Relaxed point defects in Bi2Mo3O12 (P21/c)

Each is one defect in a periodic cell, named by the atoms that it adds and removes. Nearby atoms may have rearranged, and its site needn't be the most stable one. Unless it was free, the lattice is the bulk crystal's, which may come from another functional.

One interstitial Cu atom (Bi16CuMo24O96, charge +1), loosely relaxed in r2SCAN:
137
Lattice="4.9315 0 -10.8857 7.7091 -11.4632 -0.0321 -7.7091 -11.4632 0.0321" pbc="T T T"
O 2.534 -17.882 -10.656
O 2.577 -6.424 -10.615
O 10.541 -9.097 -10.17
O 1.619 -14.848 -10.102
O 9.379 -14.821 -10.129
O 5.628 -11.999 -10.052
O 2.824 -9.146 -10.14
Mo 4.181 -21.633 -9.993
O 5.567 -20.578 -10.036
Bi 3.804 -15.69 -10.025
O -2.004 -12.051 -9.993
Mo 4.245 -10.135 -9.996
O 5.561 -9.012 -10.015
Bi 3.813 -4.284 -10.023
O 9.845 -11.777 -9.923
Cu -0.04 -10.957 -9.831
Mo -0.052 -15.532 -9.69
Mo 7.648 -15.471 -9.748
O 1.764 -11.813 -9.698
O 5.881 -14.952 -9.29
O 5.887 -3.504 -9.27
O 5.331 -17.899 -9.191
O 5.352 -6.386 -9.179
O 3.568 -13.809 -8.739
O 7.853 -13.583 -8.698
Mo 9.626 -12.983 -8.749
O 3.592 -2.403 -8.732
O 0.316 -16.694 -8.49
O 8.02 -16.615 -8.528
Mo 1.882 -13.036 -8.485
O 0.178 -13.751 -8.392
O -3.5 -10.881 -8.256
O 4.184 -10.877 -8.303
Bi 1.713 -18.739 -8.239
Bi 1.732 -7.204 -8.232
O 3.182 -16.569 -8.064
Bi 5.676 -12.976 -8.096
Bi -2.11 -13.108 -7.995
O -0.526 -10.777 -7.997
O 3.157 -5.138 -8.039
O 7.055 -10.904 -7.798
Mo 5.462 -18.719 -7.653
O 7.24 -7.865 -7.681
Mo 5.478 -7.232 -7.654
O 3.798 -19.611 -7.632
O 3.821 -8.118 -7.63
O -0.456 -7.812 -7.643
O 9.751 -12.168 -7.213
O 9.206 -9.238 -7.081
O 2.077 -12.138 -7
O 1.525 -9.183 -7.028
Mo -0.24 -9.715 -6.627
Mo 7.441 -9.747 -6.596
O 5.221 -17.524 -6.471
O 5.268 -6.04 -6.464
Bi 3.576 -21.446 -6.336
O 1.847 -17.783 -6.282
Mo 3.246 -15.905 -6.335
O 1.921 -14.779 -6.305
Bi 3.596 -9.958 -6.305
O -1.985 -9.099 -6.27
O 1.78 -6.284 -6.253
Mo 3.249 -4.428 -6.322
O 4.63 -3.363 -6.284
O 4.62 -14.853 -6.212
O 5.73 -9.074 -6.201
O 1.909 -3.332 -6.244
O 4.899 -12.159 -5.692
O -2.846 -12.162 -5.628
O 0.029 -10.821 -5.292
O 7.801 -10.764 -5.198
O 0.367 -19.53 -4.705
O 6.949 -13.865 -4.692
O 0.339 -8.141 -4.709
O 3.071 -19.65 -4.582
Mo 1.758 -18.512 -4.561
O 3.15 -16.638 -4.611
O -0.78 -13.842 -4.633
O 3.059 -8.155 -4.627
Mo 1.704 -7.072 -4.573
O 3.225 -5.17 -4.624
Bi 1.378 -1.521 -4.559
Bi 1.384 -12.959 -4.545
O -0.328 -16.869 -4.415
O -0.317 -5.455 -4.444
Mo 5.229 -13.196 -4.304
Mo -2.484 -13.178 -4.227
O -4.251 -13.737 -3.805
O 3.464 -13.717 -3.85
O 2.882 -10.795 -3.74
O -4.809 -10.862 -3.635
O 5.429 -15.094 -3.253
O 1.153 -14.814 -3.253
Mo -0.516 -4.252 -3.264
O 1.153 -3.375 -3.28
Mo -0.511 -15.689 -3.216
O -2.277 -15.064 -3.157
O 5.595 -12.052 -3.08
O -2.135 -12.028 -3.01
O 1.766 -6.356 -2.869
O 1.782 -17.807 -2.839
Bi 6.95 -9.972 -2.806
Bi -0.736 -9.941 -2.786
Bi 3.242 -15.683 -2.655
Bi 3.246 -4.23 -2.656
O 0.715 -12.065 -2.593
O 8.436 -12.105 -2.608
O 4.632 -6.313 -2.417
O 4.78 -9.354 -2.252
O -3.09 -6.295 -2.339
O 1.362 -20.519 -2.203
Mo 3.003 -9.956 -2.209
Mo -4.704 -9.926 -2.184
O -2.959 -9.299 -2.249
O 1.337 -9.079 -2.186
O -0.38 -16.539 -1.687
O -0.398 -5.079 -1.727
O -0.957 -19.46 -1.596
O -0.97 -7.998 -1.593
Mo 4.986 -7.455 -1.192
Mo -2.726 -7.447 -1.127
O 2.799 -11.144 -1.017
Bi 1.106 -18.646 -0.885
Mo 0.754 -12.763 -0.875
O -4.904 -11.039 -0.855
Bi 1.12 -7.206 -0.889
Mo 0.711 -1.35 -0.872
O -0.588 -13.862 -0.829
O -0.675 -10.893 -0.819
O 7.045 -10.947 -0.838
O 3.261 -8.114 -0.811
O -0.626 -2.446 -0.813
O -5.604 -13.836 -0.711
O 2.123 -13.817 -0.736
O -4.436 -8.084 -0.704
O 2.384 -16.508 -0.254
O 2.358 -5.077 -0.24

One interstitial Cu atom (Bi16CuMo24O96, charge +3), loosely relaxed in r2SCAN:
137
Lattice="4.9315 0 -10.8857 7.7091 -11.4632 -0.0321 -7.7091 -11.4632 0.0321" pbc="T T T"
O 2.57 -17.916 -10.646
O 2.579 -6.379 -10.602
O 1.415 -14.483 -10.53
O 10.523 -9.181 -10.202
O 9.393 -14.865 -10.11
O 2.772 -9.114 -10.118
Mo 4.183 -21.674 -9.972
O 5.497 -20.558 -9.993
Bi 3.952 -15.79 -9.981
O -2.244 -12.083 -10.025
O 5.656 -11.987 -10.034
Mo 4.179 -10.125 -9.977
O 5.507 -9.013 -9.954
Bi 3.784 -4.377 -9.97
O 9.928 -11.831 -9.927
Mo -0.128 -15.436 -9.822
O 1.939 -11.963 -9.809
Mo 7.659 -15.494 -9.739
O 5.282 -17.812 -9.262
O 5.856 -14.962 -9.291
O 5.931 -3.444 -9.314
O 5.32 -6.337 -9.194
O 0.503 -16.517 -8.661
O 7.842 -13.615 -8.715
Mo 9.635 -13.014 -8.742
O 3.579 -2.44 -8.654
O 3.482 -13.902 -8.607
O 7.993 -16.647 -8.527
O 0.289 -13.69 -8.356
Mo 1.939 -12.996 -8.296
O 4.101 -10.937 -8.313
Bi 1.706 -18.7 -8.235
O -3.493 -10.879 -8.195
Bi 1.69 -7.3 -8.229
Bi 5.739 -12.934 -8.074
O 3.216 -16.606 -8.015
Bi -2.186 -12.937 -7.953
O 3.13 -5.164 -8.036
O 7.049 -10.917 -7.851
O -0.649 -10.945 -7.782
O -0.518 -7.917 -7.759
Mo 5.465 -18.708 -7.732
O 7.218 -7.83 -7.724
Mo 5.45 -7.238 -7.685
O 3.794 -19.582 -7.638
O 3.796 -8.138 -7.645
O 9.701 -12.189 -7.213
O 9.195 -9.203 -7.094
O 1.466 -9.222 -7
O 2.058 -11.963 -6.919
Mo -0.299 -9.776 -6.571
Mo 7.432 -9.747 -6.647
O 5.361 -17.562 -6.508
O 5.242 -6.069 -6.476
O 1.939 -14.609 -6.423
Bi 3.558 -21.365 -6.287
O 1.711 -17.703 -6.29
Mo 3.19 -15.838 -6.34
Bi 3.574 -9.937 -6.269
O 1.747 -6.326 -6.264
Mo 3.234 -4.455 -6.318
O 4.623 -14.893 -6.195
O -1.998 -9.088 -6.204
O 5.736 -9.073 -6.243
O 4.606 -3.405 -6.243
O 1.885 -3.35 -6.214
O 4.891 -12.187 -5.718
O -2.818 -12.196 -5.643
O 7.797 -10.755 -5.256
O 0.028 -10.795 -5.166
O 3.039 -19.562 -4.695
O 6.96 -13.871 -4.715
O 0.301 -8.132 -4.653
O 0.334 -19.541 -4.635
Mo 1.693 -18.465 -4.575
O 3.051 -16.561 -4.629
O -0.763 -13.845 -4.565
O 3.023 -8.178 -4.621
Mo 1.674 -7.078 -4.568
O 3.207 -5.221 -4.636
Bi 1.371 -1.6 -4.645
Bi 1.388 -12.891 -4.454
O -0.284 -5.45 -4.432
O -0.269 -16.862 -4.342
Mo 5.239 -13.194 -4.311
Mo -2.481 -13.197 -4.21
O -4.247 -13.75 -3.805
O 3.473 -13.698 -3.824
O 2.866 -10.814 -3.75
O -4.743 -10.776 -3.573
O 5.429 -15.097 -3.282
O 1.157 -3.368 -3.266
Mo -0.491 -15.669 -3.157
O 1.157 -14.78 -3.182
Mo -0.511 -4.255 -3.249
O -2.27 -15.077 -3.139
O 5.625 -12.028 -3.12
O -2.177 -12.039 -2.984
Bi 6.979 -9.89 -2.888
O 1.774 -6.365 -2.854
O 1.802 -17.838 -2.829
Bi -0.697 -9.95 -2.777
O 8.43 -12.025 -2.663
Bi 3.253 -4.285 -2.683
Bi 3.258 -15.658 -2.647
O 0.701 -12.031 -2.535
O 4.66 -6.304 -2.407
O 4.804 -9.334 -2.309
O -3.083 -6.298 -2.335
Mo 3.036 -9.958 -2.221
O -2.952 -9.273 -2.248
O 1.346 -9.11 -2.152
O 1.412 -20.61 -2.091
Mo -4.641 -9.953 -2.077
O -0.408 -5.089 -1.717
O -0.92 -19.456 -1.612
O -0.349 -16.509 -1.608
O -0.964 -7.989 -1.568
Mo 5.009 -7.466 -1.199
Mo -2.708 -7.427 -1.112
O 2.894 -11.142 -1.028
O -0.656 -2.444 -1.036
Mo 0.509 -1.21 -0.956
Bi 1.132 -18.652 -0.874
O 7.077 -10.925 -0.912
Bi 1.123 -7.234 -0.894
O -0.593 -13.869 -0.759
O -5.598 -13.653 -0.776
Mo 0.75 -12.772 -0.827
O -4.699 -11.191 -0.788
O -0.725 -10.891 -0.779
O 3.292 -8.124 -0.832
O 2.126 -13.814 -0.714
O -4.408 -8.103 -0.693
O 2.382 -16.511 -0.253
O 2.294 -5.033 -0.317
Cu -4.101 -12.79 -0.134

One interstitial Cu atom (Bi16CuMo24O96, charge -1), loosely relaxed in r2SCAN:
137
Lattice="4.9315 0 -10.8857 7.7091 -11.4632 -0.0321 -7.7091 -11.4632 0.0321" pbc="T T T"
O 2.468 -17.976 -10.727
O 2.538 -6.419 -10.631
O 5.528 -20.568 -10.13
Bi 3.815 -15.5 -10.133
O 1.632 -14.751 -10.096
O 9.381 -14.808 -10.14
O 2.844 -9.113 -10.141
O 10.55 -9.14 -10.12
Mo 4.2 -21.675 -10.01
O -2.108 -12.051 -10.021
O 5.634 -12.001 -10.045
Mo 4.23 -10.14 -9.991
O 5.56 -9.028 -10.025
Bi 3.812 -4.252 -10.015
O 9.847 -11.788 -9.915
Cu 4.064 -18.191 -9.803
O 2.017 -11.749 -9.799
Mo -0.06 -15.464 -9.694
Mo 7.66 -15.474 -9.747
O 5.881 -14.936 -9.315
O 5.888 -3.474 -9.283
O 5.33 -6.355 -9.153
O 5.674 -18.06 -8.95
O 3.584 -13.762 -8.699
O 7.867 -13.588 -8.671
Mo 9.636 -12.978 -8.721
O 3.587 -2.387 -8.707
Mo 1.894 -12.938 -8.603
O 0.318 -16.605 -8.473
O 8.051 -16.614 -8.525
O 0.149 -13.598 -8.531
O 4.229 -10.858 -8.276
Bi 1.61 -18.765 -8.209
O -3.463 -10.875 -8.232
Bi 1.63 -7.267 -8.219
O 3.25 -16.513 -8.089
Bi 5.682 -12.964 -8.081
O 3.156 -5.09 -8.058
Bi -2.046 -12.971 -8.034
O -0.659 -10.871 -7.778
O 7.016 -10.885 -7.765
O 7.171 -7.868 -7.65
O 3.76 -19.584 -7.571
O 3.823 -8.15 -7.638
Mo 5.41 -7.212 -7.636
O -0.382 -7.864 -7.396
Mo 5.472 -18.774 -7.267
O 9.742 -12.128 -7.192
O 2.053 -12.085 -7.071
O 9.162 -9.225 -7.072
O 1.537 -9.283 -7.041
Mo -0.227 -9.744 -6.559
Mo 7.401 -9.742 -6.545
Mo 3.238 -15.876 -6.367
O 1.901 -14.762 -6.352
O 5.166 -6.041 -6.423
Bi 3.529 -21.457 -6.336
O 1.809 -17.748 -6.318
Bi 3.582 -10.021 -6.286
O 1.85 -6.31 -6.287
Mo 3.197 -4.425 -6.333
O 1.862 -3.315 -6.291
O 5.136 -17.471 -6.227
O 4.603 -14.806 -6.177
O 4.572 -3.374 -6.184
O -2.005 -9.087 -6.12
O 5.719 -9.097 -6.095
O 4.853 -12.138 -5.707
O -2.856 -12.152 -5.647
O 0.089 -10.786 -5.151
O 7.818 -10.79 -5.181
O 0.357 -19.534 -4.733
O 6.933 -13.854 -4.716
O -0.782 -13.837 -4.665
O 0.383 -8.091 -4.688
O 3.06 -19.588 -4.612
Mo 1.732 -18.476 -4.576
O 3.06 -16.607 -4.625
Bi 1.366 -12.929 -4.586
O 3.084 -8.134 -4.575
Mo 1.75 -7.031 -4.553
O 3.087 -5.146 -4.6
Bi 1.362 -1.487 -4.577
O -0.305 -16.866 -4.467
O -0.285 -5.424 -4.47
Mo -2.511 -13.185 -4.254
Mo 5.202 -13.204 -4.325
O -4.28 -13.702 -3.795
O 3.441 -13.703 -3.848
O -4.829 -10.807 -3.697
O 2.867 -10.77 -3.747
Mo -0.525 -15.659 -3.292
O 5.405 -15.097 -3.287
O 1.138 -14.792 -3.283
Mo -0.526 -4.232 -3.281
O 1.132 -3.344 -3.265
O -2.31 -15.063 -3.231
O 5.578 -12.067 -3.103
O -2.14 -12.047 -3.028
O 1.747 -17.809 -2.848
Bi -0.779 -9.954 -2.805
Bi 6.974 -9.963 -2.819
O 1.751 -6.343 -2.83
Bi 3.212 -15.691 -2.675
O 0.717 -12.053 -2.618
O 8.423 -12.095 -2.637
Bi 3.212 -4.199 -2.649
O 4.594 -6.294 -2.549
O -3.141 -6.328 -2.353
O 4.752 -9.373 -2.267
O 1.345 -20.553 -2.179
Mo -4.714 -9.976 -2.163
Mo 2.945 -9.947 -2.192
O -2.952 -9.353 -2.215
O 1.28 -9.096 -2.2
O -0.436 -5.064 -1.75
O -0.949 -19.444 -1.657
O -0.419 -16.465 -1.748
O -0.981 -7.983 -1.609
Mo 4.941 -7.5 -1.395
Mo -2.739 -7.464 -1.13
O -4.924 -11.173 -0.976
O 2.719 -11.161 -1.015
Bi 1.127 -18.69 -0.858
O -0.581 -13.798 -0.868
Mo 0.796 -12.72 -0.89
O 7.01 -10.955 -0.881
O 3.184 -8.161 -0.896
Bi 1.112 -7.218 -0.882
Mo 0.737 -1.328 -0.886
O 2.131 -13.817 -0.755
O -0.65 -10.882 -0.822
O -0.599 -2.433 -0.846
O -5.594 -13.839 -0.714
O -4.432 -8.156 -0.709
O 2.403 -16.508 -0.257
O 2.389 -5.051 -0.226

One interstitial Cu atom (Bi16CuMo24O96, atomic moments summing to 0.9 μB), loosely relaxed in r2SCAN:
137
Lattice="4.9315 0 -10.8857 7.7091 -11.4632 -0.0321 -7.7091 -11.4632 0.0321" pbc="T T T"
O 2.539 -6.433 -10.646
O 2.574 -17.848 -10.483
O 1.68 -14.841 -10.178
O 10.53 -9.104 -10.153
Bi 3.781 -15.816 -10.06
O 9.403 -14.79 -10.108
O 2.812 -9.123 -10.137
Mo 4.208 -21.607 -10
O 5.539 -20.499 -10.047
O -2.1 -12.007 -10.024
O 5.544 -12.047 -10.043
Mo 4.159 -10.198 -9.999
O 5.519 -9.091 -10.021
Bi 3.83 -4.216 -9.997
O 2.231 -11.785 -9.895
O 9.828 -11.769 -9.9
Mo -0.035 -15.459 -9.748
Mo 7.672 -15.464 -9.732
Cu 7.479 -8.45 -9.707
O 5.915 -14.961 -9.286
O 5.917 -3.464 -9.286
O 5.361 -17.857 -9.179
O 5.296 -6.406 -9.183
O 3.574 -13.889 -8.68
O 0.201 -13.591 -8.675
O 7.875 -13.584 -8.66
Mo 1.969 -12.966 -8.689
Mo 9.646 -12.967 -8.713
O 3.618 -2.364 -8.706
O 0.337 -16.627 -8.549
O 8.049 -16.631 -8.529
Bi 1.859 -18.58 -8.353
O -3.476 -10.842 -8.252
O 4.22 -10.844 -8.264
Bi 1.704 -7.232 -8.248
Bi -2.003 -12.966 -8.069
Bi 5.679 -13.019 -8.093
O 3.18 -16.594 -8.033
O 3.196 -5.099 -8.033
O 7.195 -7.944 -7.867
O -0.618 -10.885 -7.816
O 7.081 -10.908 -7.822
O -0.448 -7.854 -7.676
Mo 5.437 -7.248 -7.653
O 3.831 -19.572 -7.628
Mo 5.493 -18.696 -7.648
O 3.78 -8.099 -7.595
O 2.055 -12.116 -7.168
O 9.768 -12.132 -7.181
O 1.51 -9.208 -7.043
O 9.187 -9.234 -7.044
Mo 7.466 -9.767 -6.593
Mo -0.253 -9.737 -6.598
O 5.294 -17.5 -6.464
O 5.333 -6.055 -6.458
Bi 3.565 -21.413 -6.321
Mo 3.233 -15.868 -6.303
O 1.895 -14.768 -6.254
Bi 3.593 -9.971 -6.305
O 1.794 -6.268 -6.286
Mo 3.229 -4.394 -6.321
O 1.887 -3.299 -6.271
O 1.747 -17.699 -6.24
O 4.611 -14.822 -6.197
O -1.966 -9.065 -6.207
O 5.741 -9.048 -6.237
O 4.609 -3.353 -6.194
O -2.835 -12.13 -5.67
O 4.858 -12.13 -5.675
O 0.086 -10.759 -5.199
O 7.759 -10.803 -5.198
O 0.317 -19.561 -4.715
O -0.788 -13.832 -4.662
O 6.913 -13.825 -4.659
O 0.356 -8.047 -4.719
O 3.049 -19.601 -4.649
Mo 1.697 -18.505 -4.592
O 3.214 -16.616 -4.611
Bi 1.367 -12.943 -4.567
O 3.075 -8.137 -4.616
Mo 1.746 -7.027 -4.593
O 3.183 -5.161 -4.619
Bi 1.357 -1.465 -4.565
O -0.391 -16.865 -4.395
O -0.398 -5.364 -4.425
Mo -2.499 -13.163 -4.28
Mo 5.197 -13.151 -4.273
O -4.261 -13.691 -3.83
O 3.438 -13.702 -3.838
O -4.835 -10.788 -3.715
O 2.878 -10.807 -3.73
O 1.135 -14.81 -3.277
O 1.131 -3.332 -3.273
Mo -0.535 -15.673 -3.205
O -2.291 -15.039 -3.16
O 5.416 -15.028 -3.162
Mo -0.54 -4.189 -3.22
O -2.136 -12.01 -3.062
O 5.544 -12.001 -3.058
O 1.741 -17.789 -2.876
O 1.758 -6.286 -2.884
Bi -0.778 -9.95 -2.809
Bi 6.95 -9.872 -2.8
Bi 3.229 -4.183 -2.652
Bi 3.212 -15.675 -2.643
O 0.703 -12.071 -2.619
O 8.425 -12.063 -2.632
O -3.123 -6.288 -2.364
O 4.541 -6.241 -2.291
O 1.336 -20.521 -2.202
Mo -4.718 -9.943 -2.187
Mo 2.94 -9.941 -2.213
O -2.945 -9.331 -2.244
O 4.689 -9.26 -2.21
O 1.342 -9.008 -2.238
O -0.402 -16.529 -1.676
O -0.391 -5.069 -1.693
O -0.926 -19.43 -1.56
O -0.993 -7.975 -1.637
Mo 4.944 -7.46 -1.167
Mo -2.759 -7.449 -1.16
O -4.916 -11.126 -0.988
O 2.704 -11.097 -0.986
Bi 0.998 -7.062 -0.979
Bi 1.069 -18.655 -0.892
O -0.589 -13.886 -0.886
Mo 0.726 -12.765 -0.894
O -0.659 -10.898 -0.854
O 7.038 -10.886 -0.867
Mo 0.747 -1.291 -0.887
O -4.45 -8.129 -0.768
O -0.577 -2.413 -0.848
O -5.577 -13.79 -0.717
O 2.118 -13.789 -0.75
O 3.163 -8.113 -0.556
O 2.434 -16.471 -0.262
O 2.331 -5.01 -0.288

One interstitial Cu atom (Bi16CuMo24O96, charge +2, atomic moments summing to 1 μB), loosely relaxed in r2SCAN:
137
Lattice="4.9315 0 -10.8857 7.7091 -11.4632 -0.0321 -7.7091 -11.4632 0.0321" pbc="T T T"
O 2.566 -17.902 -10.64
O 2.567 -6.379 -10.621
O 1.44 -14.633 -10.533
O 10.522 -9.163 -10.188
O 9.384 -14.86 -10.091
O 2.779 -9.114 -10.091
Mo 4.187 -21.661 -9.98
O 5.507 -20.546 -10.007
Bi 3.888 -15.756 -9.999
O -2.22 -12.064 -10.026
O 5.622 -11.997 -10.026
Mo 4.18 -10.131 -9.966
O 5.512 -9.023 -9.982
Bi 3.798 -4.347 -9.97
O 9.903 -11.833 -9.915
Mo -0.096 -15.472 -9.823
Mo 7.647 -15.493 -9.727
O 1.949 -11.912 -9.739
O 5.288 -17.827 -9.257
O 5.849 -14.956 -9.291
O 5.942 -3.419 -9.333
O 5.331 -6.344 -9.181
O 7.842 -13.609 -8.686
Mo 9.636 -13.013 -8.724
O 3.59 -2.433 -8.662
O 0.46 -16.576 -8.641
O 3.47 -13.893 -8.611
O 7.983 -16.645 -8.513
O 0.308 -13.709 -8.366
Mo 1.939 -12.955 -8.302
O 4.148 -10.9 -8.28
Bi 1.715 -18.71 -8.233
O -3.487 -10.87 -8.214
Bi 1.704 -7.293 -8.223
Bi 5.731 -12.951 -8.068
O 3.195 -16.593 -8.022
Bi -2.13 -12.975 -8.003
O 3.146 -5.155 -8.028
O -0.614 -10.952 -7.79
O 7.056 -10.92 -7.842
O -0.503 -7.921 -7.764
Mo 5.473 -18.711 -7.732
O 7.227 -7.849 -7.725
Mo 5.465 -7.233 -7.668
O 3.804 -19.579 -7.626
O 3.808 -8.122 -7.623
O 9.726 -12.175 -7.202
O 9.201 -9.212 -7.08
O 1.483 -9.213 -6.999
O 2.09 -11.976 -6.873
Mo -0.283 -9.778 -6.578
Mo 7.438 -9.753 -6.636
O 5.371 -17.553 -6.515
O 5.279 -6.063 -6.458
O 1.917 -14.652 -6.353
Bi 3.57 -21.394 -6.296
O 1.731 -17.722 -6.282
Mo 3.189 -15.85 -6.33
Bi 3.582 -9.948 -6.267
O 1.757 -6.321 -6.258
Mo 3.216 -4.445 -6.31
O 4.611 -14.881 -6.195
O -1.98 -9.101 -6.209
O 5.746 -9.075 -6.229
O 4.594 -3.401 -6.218
O 1.875 -3.339 -6.232
O 4.888 -12.173 -5.707
O -2.829 -12.192 -5.645
O 0.041 -10.79 -5.166
O 7.794 -10.769 -5.244
O 3.035 -19.577 -4.657
O 6.947 -13.859 -4.705
O 0.333 -19.546 -4.634
Mo 1.695 -18.475 -4.565
O 3.079 -16.587 -4.62
O -0.776 -13.845 -4.574
O 3.03 -8.168 -4.596
O 0.31 -8.124 -4.643
Mo 1.684 -7.07 -4.555
O 3.183 -5.206 -4.618
Bi 1.364 -1.56 -4.604
Bi 1.381 -12.902 -4.467
O -0.283 -16.867 -4.36
O -0.301 -5.443 -4.431
Mo 5.228 -13.189 -4.303
Mo -2.495 -13.192 -4.22
O -4.26 -13.737 -3.785
O 3.461 -13.701 -3.828
O -4.788 -10.774 -3.704
O 2.868 -10.818 -3.739
O 5.42 -15.088 -3.27
O 1.142 -3.364 -3.263
Mo -0.506 -15.673 -3.175
O -2.287 -15.082 -3.154
O 1.145 -14.788 -3.192
Mo -0.522 -4.252 -3.244
O 5.602 -12.028 -3.104
O -2.177 -12.032 -2.997
Bi 6.987 -9.905 -2.87
O 1.788 -17.831 -2.825
Bi -0.702 -9.945 -2.779
O 1.765 -6.362 -2.842
O 8.403 -12.03 -2.661
Bi 3.242 -4.27 -2.664
Bi 3.246 -15.664 -2.648
O 0.699 -12.035 -2.53
O -2.95 -9.211 -2.386
O -3.073 -6.263 -2.356
O 4.644 -6.306 -2.398
O 4.795 -9.328 -2.293
Mo 3.032 -9.96 -2.213
Mo -4.621 -9.934 -2.208
O 1.402 -20.621 -2.101
O 1.349 -9.107 -2.147
O -0.417 -5.092 -1.717
O -0.927 -19.454 -1.602
O -0.376 -16.508 -1.628
O -0.966 -7.994 -1.563
Mo 5.003 -7.463 -1.186
Mo -2.709 -7.408 -1.142
O -4.533 -11.173 -0.977
O 2.887 -11.14 -1.014
O -0.695 -2.454 -0.985
Bi 1.135 -18.686 -0.87
O 7.058 -10.924 -0.898
Bi 1.12 -7.231 -0.873
Mo 0.514 -1.247 -0.943
O -0.627 -13.864 -0.774
O -5.645 -13.643 -0.784
Mo 0.723 -12.772 -0.828
O -0.745 -10.896 -0.778
O 3.288 -8.116 -0.804
O 2.098 -13.814 -0.707
O -4.392 -8.106 -0.737
O 2.257 -5.062 -0.309
O 2.385 -16.511 -0.243
Cu -3.997 -12.81 -0.214

One interstitial Cl atom (Bi16ClMo24O96, charge -1), loosely relaxed in r2SCAN:
137
Lattice="4.9315 0 -10.8857 7.7091 -11.4632 -0.0321 -7.7091 -11.4632 0.0321" pbc="T T T"
O 2.398 -17.834 -10.686
O 2.535 -6.489 -10.602
O 2.796 -9.167 -10.273
O 5.662 -20.609 -10.224
O 1.599 -14.81 -10.179
O 9.377 -14.781 -10.199
Bi 3.792 -15.69 -10.111
O -2.116 -12.054 -10.063
O 5.52 -12.014 -10.145
Mo 4.198 -10.17 -10.11
O 5.504 -9.028 -10.096
Mo 4.277 -21.608 -10.04
O 2.947 -20.485 -10.027
O 9.841 -11.748 -9.961
Bi 3.807 -4.269 -10.046
O 2.036 -11.822 -9.928
Mo 7.642 -15.432 -9.839
Mo -0.066 -15.51 -9.738
Cl 5.214 -17.938 -9.428
O 5.871 -14.884 -9.403
O 5.316 -6.388 -9.275
O 5.872 -3.511 -9.315
O 3.558 -13.84 -8.763
O 7.854 -13.552 -8.759
Mo 9.629 -12.965 -8.803
O 3.58 -2.389 -8.777
Mo 1.894 -12.987 -8.709
O 0.331 -16.676 -8.553
O 7.988 -16.55 -8.594
O 0.145 -13.66 -8.601
O 4.183 -10.846 -8.374
O -3.422 -10.812 -8.273
Bi 1.898 -18.659 -8.186
Bi 5.658 -12.95 -8.178
Bi 1.629 -7.235 -8.221
O 3.088 -16.518 -8.058
Bi -2.04 -13.015 -8.097
O 3.114 -5.128 -8.094
O 7.082 -10.868 -7.974
O -0.58 -10.994 -7.877
O 7.232 -7.842 -7.799
Mo 5.455 -7.263 -7.758
O 3.728 -8.082 -7.738
O 9.759 -12.147 -7.256
O 2.057 -12.121 -7.197
O 1.455 -9.214 -7.163
O -0.625 -7.842 -7.172
O 3.891 -19.489 -7.131
O 9.188 -9.219 -7.131
O 5.189 -17.079 -6.657
Mo 7.416 -9.736 -6.735
Mo -0.259 -9.869 -6.621
O 5.256 -6.084 -6.557
Mo 5.478 -18.759 -6.391
Mo 3.395 -15.731 -6.398
Bi 3.543 -9.963 -6.433
O 5.663 -9.081 -6.421
Mo 3.194 -4.441 -6.367
Bi 3.498 -21.588 -6.323
O 1.947 -14.746 -6.293
O 4.676 -14.54 -6.308
O 1.814 -6.295 -6.282
O 4.59 -3.424 -6.282
O 1.872 -3.321 -6.296
O 1.612 -17.8 -6.198
O -1.978 -9.579 -6.008
O -2.913 -12.25 -5.725
O 4.899 -12.003 -5.694
O 0.298 -10.845 -5.259
O 7.73 -10.789 -5.347
O 3.375 -16.521 -4.77
O 0.061 -19.644 -4.697
O -0.807 -13.869 -4.715
O 6.928 -13.802 -4.743
Bi 1.366 -12.998 -4.676
O -2.218 -7.412 -4.682
O 2.808 -19.775 -4.611
Mo 1.494 -18.647 -4.608
O 0.493 -8.111 -4.62
O 3.189 -8.12 -4.63
Mo 1.841 -7.039 -4.555
O 3.171 -5.159 -4.636
Bi 1.353 -1.486 -4.607
O -0.341 -5.371 -4.493
O -0.505 -16.906 -4.417
Mo 5.21 -13.124 -4.365
Mo -2.51 -13.204 -4.296
O 3.463 -13.673 -3.909
O -4.274 -13.736 -3.834
O -4.81 -10.898 -3.754
O 2.905 -10.755 -3.721
O 1.132 -14.874 -3.373
O 5.429 -15.038 -3.259
Mo -0.536 -4.211 -3.273
O 1.133 -3.339 -3.304
Mo -0.55 -15.697 -3.237
O -2.292 -15.033 -3.152
O -2.133 -12.006 -3.138
O 5.574 -12.039 -3.089
O 1.714 -17.737 -3.035
Bi 6.902 -9.96 -2.865
Bi -0.794 -9.838 -2.903
O 1.81 -6.317 -2.851
Bi 3.226 -15.687 -2.759
O 0.735 -12.114 -2.698
O 8.382 -12.075 -2.687
Bi 3.203 -4.199 -2.661
O 4.607 -6.319 -2.462
O 1.324 -20.567 -2.321
Mo -4.737 -9.98 -2.262
O -2.978 -9.334 -2.284
O -3.17 -6.268 -2.294
Mo 2.967 -9.946 -2.188
O 4.757 -9.357 -2.192
O 1.312 -9.061 -2.205
O -0.415 -5.083 -1.76
O -0.4 -16.54 -1.7
O -1.005 -7.961 -1.67
O -0.994 -19.44 -1.605
Mo 4.946 -7.44 -1.215
Mo -2.774 -7.473 -1.14
Bi 1.104 -18.667 -0.986
O -0.592 -13.88 -0.981
Mo 0.74 -12.761 -0.989
O 2.709 -11.151 -1.013
O -4.955 -11.128 -1.033
O -0.647 -10.87 -0.963
O 6.997 -10.914 -0.895
Bi 1.083 -7.198 -0.906
O -0.609 -2.435 -0.891
Mo 0.711 -1.311 -0.935
O -5.612 -13.807 -0.795
O 2.118 -13.81 -0.82
O -4.467 -8.154 -0.771
O 3.222 -8.107 -0.821
O 2.425 -16.477 -0.35
O 2.329 -5.046 -0.297
